Relaxed structures from a DFT study of Cl substituting for W at the coincidence interface of tetragonal WSi2(110) with Ta-terminated WC-type TaN(0001)

They can include metastable forms and reference structures, such as a clean host or a free molecule. Learned potentials proposed many of the starting structures, and made any amorphous part.

A periodic cell (ClN27Si48Ta36W23), relaxed in r2SCAN with the first 30 atoms held:
135
Lattice="9.0291 0 0 4.4596 7.8509 0 -0.1231 0.2119 24.719" pbc="T T T"
Si 3.441 1.453 0.026
Si 12.507 6.702 0.018
N 5.983 5.327 20.612
N 1.55 2.692 20.703
N 4.555 2.67 20.68
N 7.56 2.696 20.681
N 3.017 5.288 20.718
N 9.033 5.284 20.68
N 4.517 7.924 20.723
N 7.547 7.917 20.694
N 10.522 7.92 20.73
Ta 7.423 4.5 22.035
Ta 6.108 1.781 22.132
Ta 4.52 4.399 22.071
Ta 9.045 6.99 22.148
Ta 6.052 7.072 22.096
Ta 3.102 1.817 22.225
Ta 9.1 1.89 22.154
Ta 10.508 4.349 22.18
Ta 12.052 7.009 22.234
Si 5.632 5.585 24.294
Si 10.167 2.918 24.442
Si 5.564 3.06 24.399
Si 10.132 5.704 24.447
Si 7.736 6.951 24.427
W 5.571 0.404 24.542
Si 7.836 1.638 24.463
W 3.317 4.338 24.533
W 1.064 0.369 24.561
W 7.966 4.25 24.55
Si 6.867 3.421 2.019
Si 4.594 4.726 2.043
Si 9.105 4.721 2.049
Si 2.332 0.784 2.117
Si 6.859 0.805 2.056
W 4.614 2.125 2.073
W 9.122 2.096 2.074
Si 2.338 3.425 2.053
W 6.84 6.027 2.053
W 11.336 6.032 2.084
Si 4.585 7.345 2.119
Si 9.074 7.34 2.054
W 1.24 0.113 4.344
W 5.745 0.123 4.327
Si 3.498 1.442 4.342
Si 8.008 1.443 4.325
Si 5.73 2.741 4.34
Si 10.237 2.74 4.309
W 3.465 4.049 4.331
W 7.978 4.055 4.32
Si 5.724 5.354 4.322
Si 7.952 6.653 4.319
Si 12.462 6.655 4.342
Si 10.232 5.358 4.357
W 9.119 2.077 6.55
Si 6.87 0.749 6.567
Si 2.352 0.763 6.609
W 4.617 2.065 6.599
Si 2.338 3.366 6.613
Si 6.869 3.376 6.6
Si 4.57 4.666 6.606
Si 9.101 4.66 6.612
W 6.842 5.972 6.587
W 11.356 5.987 6.609
Si 4.578 7.298 6.6
Si 9.11 7.308 6.601
Si 8.041 1.406 8.711
W 1.276 0.086 8.767
Si 5.71 5.333 8.824
Si 7.94 6.612 8.783
W 5.786 0.082 8.872
Si 3.49 1.391 8.875
Si 5.773 2.665 8.911
W 3.437 3.981 8.872
W 7.978 4.006 8.893
Si 10.237 5.288 8.871
Si 12.496 6.667 8.949
Si 10.214 2.658 9.084
Si 4.598 4.572 10.907
Si 8.998 7.137 10.859
W 4.64 1.999 11.148
W 6.762 5.966 11.088
Cl 8.682 1.373 11.219
W 11.347 5.872 11.151
Si 2.492 0.587 11.326
Si 2.366 3.267 11.294
Si 6.747 3.438 11.327
Si 9.003 4.64 11.263
Si 6.513 0.42 11.545
Si 4.518 6.874 11.614
Ta 9.05 7.131 13.43
Ta 10.468 4.444 13.525
Ta 4.49 4.471 13.46
Ta 9.04 1.829 13.582
Ta 2.978 1.861 13.553
Ta 6.055 1.901 13.603
Ta 7.6 4.468 13.567
Ta 6.061 7.143 13.614
Ta 11.995 7.092 13.669
N 3.071 0.13 15.018
N 1.507 2.717 15.019
N 4.539 2.735 14.988
N 7.565 2.724 15.029
N 3.008 5.335 14.996
N 6.027 5.352 14.979
N 9.055 5.354 15.002
N 4.5 7.969 15.045
N 10.511 7.979 15.031
Ta 9.062 1.849 16.442
Ta 3.045 1.854 16.42
Ta 6.053 1.853 16.432
Ta 4.528 4.466 16.389
Ta 7.539 4.471 16.404
Ta 10.55 4.463 16.414
Ta 6.017 7.082 16.425
Ta 9.027 7.087 16.401
Ta 12.034 7.082 16.454
N 4.538 2.71 17.846
N 6.022 5.326 17.827
N 9.043 5.333 17.839
N 7.526 7.948 17.849
N 1.539 2.709 17.863
N 7.554 2.709 17.852
N 3.017 5.326 17.854
N 4.502 7.945 17.869
N 10.522 7.94 17.861
Ta 7.534 4.446 19.248
Ta 3.053 1.823 19.294
Ta 6.06 1.825 19.281
Ta 9.066 1.824 19.297
Ta 4.523 4.445 19.25
Ta 10.55 4.445 19.29
Ta 6.014 7.066 19.265
Ta 9.031 7.055 19.279
Ta 12.037 7.06 19.312

A periodic cell (ClN27Si48Ta36W23), relaxed in r2SCAN with the first 30 atoms held:
135
Lattice="9.0291 0 0 4.4596 7.8509 0 -0.1231 0.2119 24.719" pbc="T T T"
Si 3.441 1.453 0.026
Si 12.507 6.702 0.018
N 5.983 5.327 20.612
N 1.55 2.692 20.703
N 4.555 2.67 20.68
N 7.56 2.696 20.681
N 3.017 5.288 20.718
N 9.033 5.284 20.68
N 4.517 7.924 20.723
N 7.547 7.917 20.694
N 10.522 7.92 20.73
Ta 7.423 4.5 22.035
Ta 6.108 1.781 22.132
Ta 4.52 4.399 22.071
Ta 9.045 6.99 22.148
Ta 6.052 7.072 22.096
Ta 3.102 1.817 22.225
Ta 9.1 1.89 22.154
Ta 10.508 4.349 22.18
Ta 12.052 7.009 22.234
Si 5.632 5.585 24.294
Si 10.167 2.918 24.442
Si 5.564 3.06 24.399
Si 10.132 5.704 24.447
Si 7.736 6.951 24.427
W 5.571 0.404 24.542
Si 7.836 1.638 24.463
W 3.317 4.338 24.533
W 1.064 0.369 24.561
W 7.966 4.25 24.55
Si 6.872 3.455 2.024
Si 4.602 4.761 2.044
Si 9.109 4.755 2.049
Si 2.338 0.821 2.123
Si 6.866 0.839 2.06
W 9.128 2.133 2.08
W 4.619 2.157 2.074
Si 2.343 3.458 2.059
W 6.849 6.062 2.062
W 11.342 6.067 2.089
Si 4.592 7.381 2.123
Si 9.083 7.377 2.064
W 5.762 0.187 4.339
Si 8.015 1.507 4.332
Si 5.743 2.804 4.349
Si 10.245 2.801 4.328
W 3.479 4.12 4.329
W 7.991 4.115 4.337
Si 5.741 5.423 4.327
Si 7.966 6.723 4.32
W 1.25 0.186 4.354
Si 3.512 1.508 4.359
Si 10.244 5.427 4.354
Si 12.476 6.727 4.354
Si 2.378 0.851 6.644
Si 6.887 0.859 6.61
W 4.627 2.157 6.606
W 9.143 2.156 6.595
Si 2.369 3.467 6.581
Si 6.88 3.461 6.64
Si 4.607 4.765 6.58
Si 9.117 4.769 6.599
W 6.859 6.092 6.587
W 11.377 6.089 6.625
Si 4.606 7.409 6.622
Si 9.118 7.404 6.61
Si 10.268 2.81 8.834
W 3.477 4.136 8.839
W 8.019 4.143 8.834
Si 5.774 5.437 8.786
W 1.28 0.227 8.903
W 5.792 0.203 8.892
Si 3.55 1.537 8.927
Si 8.033 1.528 8.907
Si 10.233 5.445 8.882
Si 7.973 6.735 8.852
Si 12.514 6.774 8.895
Si 5.728 2.814 9.04
Si 4.574 5.049 10.866
Si 2.25 3.605 11
Si 9.051 7.473 10.977
W 9.216 2.302 11.092
Si 6.957 3.428 11.105
W 6.806 6.021 11.094
W 11.37 6.085 11.135
Si 9.058 4.892 11.237
Si 2.332 0.653 11.329
Si 6.925 0.851 11.293
Si 4.542 7.525 11.415
Cl 4.51 2.609 12.003
Ta 2.877 1.827 13.531
Ta 7.603 4.386 13.516
Ta 10.454 4.411 13.499
Ta 4.495 4.526 13.504
Ta 9.028 6.955 13.468
Ta 6.082 1.803 13.558
Ta 6.012 7.046 13.603
Ta 11.982 7.039 13.623
Ta 9.008 1.679 13.658
N 1.478 2.658 15.012
N 4.502 2.672 14.988
N 7.534 2.654 15.012
N 2.996 5.293 14.981
N 6.005 5.292 14.979
N 9.03 5.271 14.991
N 7.483 7.923 14.991
N 10.496 7.902 15.001
N 4.479 7.862 15.079
Ta 3.023 1.799 16.408
Ta 6.023 1.799 16.412
Ta 4.51 4.41 16.391
Ta 7.518 4.411 16.394
Ta 10.532 4.408 16.403
Ta 6.002 7.027 16.431
Ta 9.005 7.037 16.397
Ta 12.011 7.025 16.448
Ta 9.039 1.791 16.451
N 4.524 2.67 17.837
N 7.534 2.674 17.847
N 3.001 5.288 17.849
N 6.013 5.285 17.826
N 9.028 5.294 17.83
N 7.513 7.915 17.845
N 1.527 2.674 17.86
N 4.486 7.904 17.872
N 10.507 7.906 17.854
Ta 4.517 4.425 19.25
Ta 7.526 4.425 19.245
Ta 3.045 1.805 19.291
Ta 6.052 1.806 19.276
Ta 9.057 1.805 19.298
Ta 10.542 4.425 19.287
Ta 6.007 7.047 19.266
Ta 9.023 7.035 19.276
Ta 12.029 7.041 19.31

A periodic cell (ClN27Si48Ta36W23), relaxed in r2SCAN with the first 30 atoms held:
135
Lattice="9.0291 0 0 4.4596 7.8509 0 -0.1231 0.2119 24.719" pbc="T T T"
Si 3.441 1.453 0.026
Si 12.507 6.702 0.018
N 5.983 5.327 20.612
N 1.55 2.692 20.703
N 4.555 2.67 20.68
N 7.56 2.696 20.681
N 3.017 5.288 20.718
N 9.033 5.284 20.68
N 4.517 7.924 20.723
N 7.547 7.917 20.694
N 10.522 7.92 20.73
Ta 7.423 4.5 22.035
Ta 6.108 1.781 22.132
Ta 4.52 4.399 22.071
Ta 9.045 6.99 22.148
Ta 6.052 7.072 22.096
Ta 3.102 1.817 22.225
Ta 9.1 1.89 22.154
Ta 10.508 4.349 22.18
Ta 12.052 7.009 22.234
Si 5.632 5.585 24.294
Si 10.167 2.918 24.442
Si 5.564 3.06 24.399
Si 10.132 5.704 24.447
Si 7.736 6.951 24.427
W 5.571 0.404 24.542
Si 7.836 1.638 24.463
W 3.317 4.338 24.533
W 1.064 0.369 24.561
W 7.966 4.25 24.55
Si 6.861 3.45 2.022
Si 9.097 4.749 2.047
Si 4.589 4.754 2.042
Si 2.323 0.813 2.12
Si 6.852 0.832 2.058
W 9.114 2.126 2.082
W 4.606 2.151 2.076
Si 2.33 3.451 2.054
W 6.835 6.054 2.063
W 11.33 6.061 2.09
Si 4.579 7.375 2.12
Si 9.071 7.37 2.06
W 5.733 0.182 4.342
Si 3.485 1.494 4.346
Si 7.993 1.494 4.324
Si 5.72 2.793 4.347
Si 10.219 2.789 4.328
W 3.458 4.1 4.329
W 7.97 4.104 4.341
Si 5.717 5.412 4.321
Si 10.219 5.413 4.348
Si 7.942 6.708 4.321
W 1.224 0.172 4.357
Si 12.45 6.712 4.354
Si 2.326 0.825 6.624
Si 6.865 0.831 6.598
W 4.595 2.14 6.628
W 9.109 2.136 6.601
Si 2.324 3.457 6.57
Si 6.867 3.456 6.614
Si 4.568 4.757 6.57
Si 9.089 4.759 6.631
W 6.825 6.072 6.594
W 11.343 6.068 6.604
Si 4.558 7.386 6.635
Si 9.088 7.377 6.605
Si 10.206 2.814 8.824
W 3.447 4.079 8.819
Si 5.702 5.457 8.797
W 1.196 0.179 8.92
W 5.757 0.192 8.88
Si 3.457 1.454 8.886
Si 8.002 1.503 8.937
Si 5.749 2.782 8.866
W 7.973 4.124 8.872
Si 7.92 6.708 8.85
Si 12.428 6.696 8.893
Si 10.261 5.435 8.968
Si 4.764 4.542 10.818
Si 9.149 7.261 10.943
Si 2.424 3.125 11.001
W 4.624 2.062 11.121
W 9.169 2.353 11.114
W 6.711 5.991 11.109
Si 6.864 3.392 11.235
Si 2.485 0.618 11.321
Si 6.944 0.715 11.268
Si 8.966 4.91 11.318
Si 4.631 7.7 11.469
Cl 11.861 5.481 11.995
Ta 6.082 1.834 13.549
Ta 4.588 4.43 13.47
Ta 10.444 4.361 13.521
Ta 8.99 7.072 13.481
Ta 3.044 1.846 13.561
Ta 7.588 4.393 13.556
Ta 6.064 7.075 13.602
Ta 12.008 7.146 13.592
Ta 9.102 1.705 13.663
N 1.514 2.687 15.023
N 4.562 2.682 14.965
N 7.568 2.679 15.022
N 3.024 5.292 14.981
N 6.04 5.297 14.977
N 9.051 5.295 14.985
N 7.532 7.939 15.012
N 10.515 7.939 15.001
N 4.499 7.875 15.066
Ta 3.047 1.816 16.42
Ta 6.059 1.813 16.417
Ta 4.533 4.427 16.385
Ta 7.543 4.427 16.404
Ta 10.557 4.428 16.404
Ta 6.021 7.041 16.431
Ta 9.034 7.047 16.404
Ta 12.034 7.033 16.434
Ta 9.065 1.804 16.453
N 4.543 2.682 17.839
N 7.554 2.682 17.85
N 3.019 5.301 17.842
N 6.026 5.299 17.826
N 9.048 5.305 17.835
N 7.529 7.923 17.848
N 1.544 2.685 17.863
N 4.502 7.912 17.868
N 10.527 7.914 17.854
Ta 4.526 4.431 19.248
Ta 7.536 4.431 19.247
Ta 3.055 1.81 19.294
Ta 6.062 1.811 19.278
Ta 9.067 1.81 19.299
Ta 10.551 4.431 19.288
Ta 9.033 7.041 19.279
Ta 12.038 7.046 19.308
Ta 6.015 7.052 19.266

A slab (ClN27Si48Ta36W23), relaxed in r2SCAN with the first 30 atoms held:
135
Lattice="9.0291 0 0 4.4596 7.8509 0 0 0 35.37" pbc="T T F"
N 3.087 0.066 13.647
N 4.555 2.67 13.633
N 7.56 2.696 13.634
N 5.983 5.327 13.565
N 9.033 5.284 13.633
N 0.057 0.073 13.676
N 6.062 0.069 13.683
N 1.55 2.692 13.656
N 3.017 5.288 13.671
Ta 4.52 4.399 15.024
Ta 7.423 4.5 14.988
Ta 6.052 7.072 15.049
Ta 6.108 1.781 15.085
Ta 9.1 1.89 15.107
Ta 10.508 4.349 15.133
Ta 9.045 6.99 15.101
Ta 3.102 1.817 15.178
Ta 12.052 7.009 15.187
Si 5.632 5.585 17.247
Si 7.836 1.638 17.416
Si 10.167 2.918 17.395
Si 5.564 3.06 17.352
Si 10.132 5.704 17.4
Si 7.736 6.951 17.38
W 1.064 0.369 17.514
W 5.571 0.404 17.495
W 7.966 4.25 17.503
W 3.317 4.338 17.486
Si 3.318 1.665 17.698
Si 12.384 6.914 17.69
Cl 7.562 0.937 4.607
Ta 3.047 1.808 6.511
Ta 6.053 1.819 6.475
Ta 9.072 1.816 6.479
Ta 4.537 4.434 6.507
Ta 10.548 4.435 6.512
Ta 7.544 4.472 6.522
Ta 6.055 7.029 6.526
Ta 8.997 7.029 6.528
Ta 12.042 7.042 6.479
N 0.046 0.069 7.963
N 3.06 0.07 7.984
N 6.07 0.068 7.963
N 1.54 2.688 7.965
N 4.541 2.687 7.961
N 7.555 2.684 7.958
N 3.02 5.3 7.963
N 6.031 5.304 7.977
N 9.044 5.304 7.982
Ta 6.055 1.812 9.348
Ta 3.046 1.812 9.364
Ta 9.067 1.814 9.352
Ta 4.531 4.431 9.354
Ta 7.543 4.426 9.357
Ta 10.551 4.43 9.365
Ta 9.033 7.05 9.369
Ta 12.037 7.047 9.356
Ta 6.015 7.051 9.363
N 0.039 0.07 10.803
N 3.062 0.077 10.807
N 6.075 0.067 10.804
N 1.538 2.682 10.81
N 4.543 2.678 10.797
N 7.556 2.678 10.791
N 3.016 5.311 10.803
N 6.026 5.304 10.786
N 9.047 5.302 10.801
Ta 3.053 1.81 12.245
Ta 6.063 1.811 12.224
Ta 9.066 1.81 12.237
Ta 4.524 4.433 12.205
Ta 7.535 4.431 12.199
Ta 10.551 4.431 12.242
Ta 9.033 7.042 12.234
Ta 6.013 7.054 12.214
Ta 12.039 7.049 12.252
Si 6.732 1.041 19.736
W 4.485 2.36 19.749
Si 2.208 3.66 19.735
Si 6.738 3.658 19.702
Si 4.466 4.962 19.726
Si 8.976 4.957 19.727
W 6.712 6.263 19.731
Si 8.948 7.578 19.741
Si 2.203 1.022 19.799
W 8.994 2.334 19.754
W 11.207 6.269 19.761
Si 4.457 7.582 19.8
W 1.109 0.37 22.025
W 5.616 0.383 22.016
Si 3.364 1.699 22.023
Si 7.874 1.7 22.017
Si 5.6 2.997 22.025
Si 10.101 2.995 22.019
W 3.335 4.308 22.013
W 7.844 4.314 22.005
Si 5.594 5.614 22.017
Si 10.099 5.616 22.032
Si 7.821 6.912 22.012
Si 12.331 6.918 22.028
Si 2.221 1.039 24.291
Si 6.747 1.038 24.314
W 4.477 2.344 24.279
W 8.991 2.342 24.258
Si 2.205 3.649 24.314
Si 6.735 3.649 24.285
Si 8.969 4.949 24.286
Si 4.447 4.954 24.287
W 6.706 6.268 24.299
W 11.219 6.268 24.281
Si 4.439 7.586 24.293
Si 8.964 7.583 24.288
W 1.098 0.391 26.533
W 5.639 0.392 26.548
W 3.313 4.293 26.549
W 7.854 4.295 26.532
Si 3.363 1.693 26.563
Si 7.912 1.715 26.646
Si 5.592 2.994 26.561
Si 10.069 2.971 26.647
Si 5.585 5.616 26.582
Si 10.103 5.62 26.562
Si 7.827 6.921 26.582
Si 12.336 6.915 26.564
W 4.478 2.343 28.702
W 6.705 6.27 28.704
W 11.219 6.267 28.702
Si 2.229 0.988 28.794
Si 6.71 1.013 28.848
Si 2.244 3.669 28.848
Si 6.725 3.701 28.794
Si 8.929 4.984 28.794
Si 4.48 7.553 28.794
Si 4.412 4.933 28.887
Si 9 7.604 28.887

A slab (ClN27Si48Ta36W23), relaxed in r2SCAN with the first 30 atoms held:
135
Lattice="9.0291 0 0 4.4596 7.8509 0 0 0 35.37" pbc="T T F"
N 3.087 0.066 13.647
N 4.555 2.67 13.633
N 7.56 2.696 13.634
N 5.983 5.327 13.565
N 9.033 5.284 13.633
N 0.057 0.073 13.676
N 6.062 0.069 13.683
N 1.55 2.692 13.656
N 3.017 5.288 13.671
Ta 4.52 4.399 15.024
Ta 7.423 4.5 14.988
Ta 6.052 7.072 15.049
Ta 6.108 1.781 15.085
Ta 9.1 1.89 15.107
Ta 10.508 4.349 15.133
Ta 9.045 6.99 15.101
Ta 3.102 1.817 15.178
Ta 12.052 7.009 15.187
Si 5.632 5.585 17.247
Si 7.836 1.638 17.416
Si 10.167 2.918 17.395
Si 5.564 3.06 17.352
Si 10.132 5.704 17.4
Si 7.736 6.951 17.38
W 1.064 0.369 17.514
W 5.571 0.404 17.495
W 7.966 4.25 17.503
W 3.317 4.338 17.486
Si 3.318 1.665 17.698
Si 12.384 6.914 17.69
Ta 3.048 1.815 6.507
Ta 6.058 1.813 6.505
Ta 9.068 1.814 6.508
Ta 4.533 4.432 6.502
Ta 7.545 4.431 6.5
Ta 10.555 4.432 6.508
Ta 9.032 7.049 6.506
Ta 12.04 7.049 6.509
Ta 6.021 7.05 6.503
N 0.047 0.07 7.974
N 3.06 0.07 7.971
N 6.07 0.068 7.974
N 1.536 2.686 7.975
N 4.545 2.684 7.97
N 7.556 2.684 7.97
N 3.02 5.305 7.973
N 6.031 5.304 7.964
N 9.044 5.304 7.97
Ta 7.543 4.43 9.348
Ta 3.046 1.812 9.363
Ta 6.056 1.812 9.359
Ta 9.066 1.813 9.363
Ta 4.53 4.43 9.351
Ta 10.552 4.43 9.363
Ta 6.019 7.049 9.354
Ta 9.03 7.048 9.361
Ta 12.037 7.048 9.367
N 0.042 0.069 10.807
N 3.061 0.074 10.802
N 6.072 0.066 10.808
N 1.539 2.682 10.812
N 4.541 2.679 10.798
N 7.557 2.681 10.795
N 3.016 5.309 10.805
N 6.028 5.305 10.781
N 9.045 5.303 10.796
Ta 3.053 1.81 12.245
Ta 6.063 1.812 12.227
Ta 9.066 1.811 12.24
Ta 4.524 4.433 12.204
Ta 7.535 4.431 12.198
Ta 10.55 4.431 12.241
Ta 9.032 7.042 12.232
Ta 6.014 7.054 12.212
Ta 12.038 7.048 12.255
Si 6.731 1.043 19.735
W 4.484 2.361 19.75
Si 2.207 3.662 19.735
Si 6.737 3.66 19.701
Si 4.465 4.964 19.725
Si 8.975 4.958 19.727
W 6.712 6.264 19.733
Si 8.947 7.58 19.74
Si 2.202 1.023 19.797
W 8.992 2.336 19.756
W 11.207 6.271 19.762
Si 4.456 7.584 19.798
W 1.107 0.373 22.021
W 5.615 0.387 22.018
Si 3.361 1.702 22.021
Si 7.873 1.702 22.018
Si 5.599 3.001 22.022
Si 10.1 2.996 22.02
W 3.333 4.311 22.014
W 7.843 4.316 22.011
Si 5.593 5.618 22.017
Si 10.096 5.619 22.029
Si 7.818 6.915 22.011
Si 12.331 6.922 22.027
Si 2.215 1.036 24.29
Si 6.745 1.045 24.313
W 4.467 2.347 24.275
W 8.996 2.335 24.265
Si 6.732 3.647 24.288
Si 2.2 3.656 24.313
Si 4.444 4.96 24.285
Si 8.972 4.952 24.289
W 6.701 6.277 24.302
W 11.222 6.277 24.278
Si 4.445 7.59 24.292
Si 8.961 7.589 24.286
W 5.63 0.405 26.546
Si 3.336 1.703 26.534
W 3.307 4.309 26.547
W 7.846 4.31 26.501
Si 12.341 6.944 26.535
W 1.102 0.384 26.585
Si 5.564 2.992 26.56
Si 5.587 5.591 26.58
Si 10.119 5.643 26.56
Si 7.848 6.907 26.581
Si 7.908 1.724 26.661
Si 10.065 2.979 26.661
W 4.347 2.303 28.682
W 6.831 6.053 28.712
W 11.319 6.361 28.682
Si 2.359 0.78 28.824
Si 6.741 3.48 28.769
Si 9.113 4.861 28.769
Si 4.596 7.338 28.824
Si 6.604 1.065 28.892
Si 2.252 3.787 28.892
Si 4.473 4.857 28.883
Si 9.036 7.513 28.883
Cl 0.799 0.903 30.598
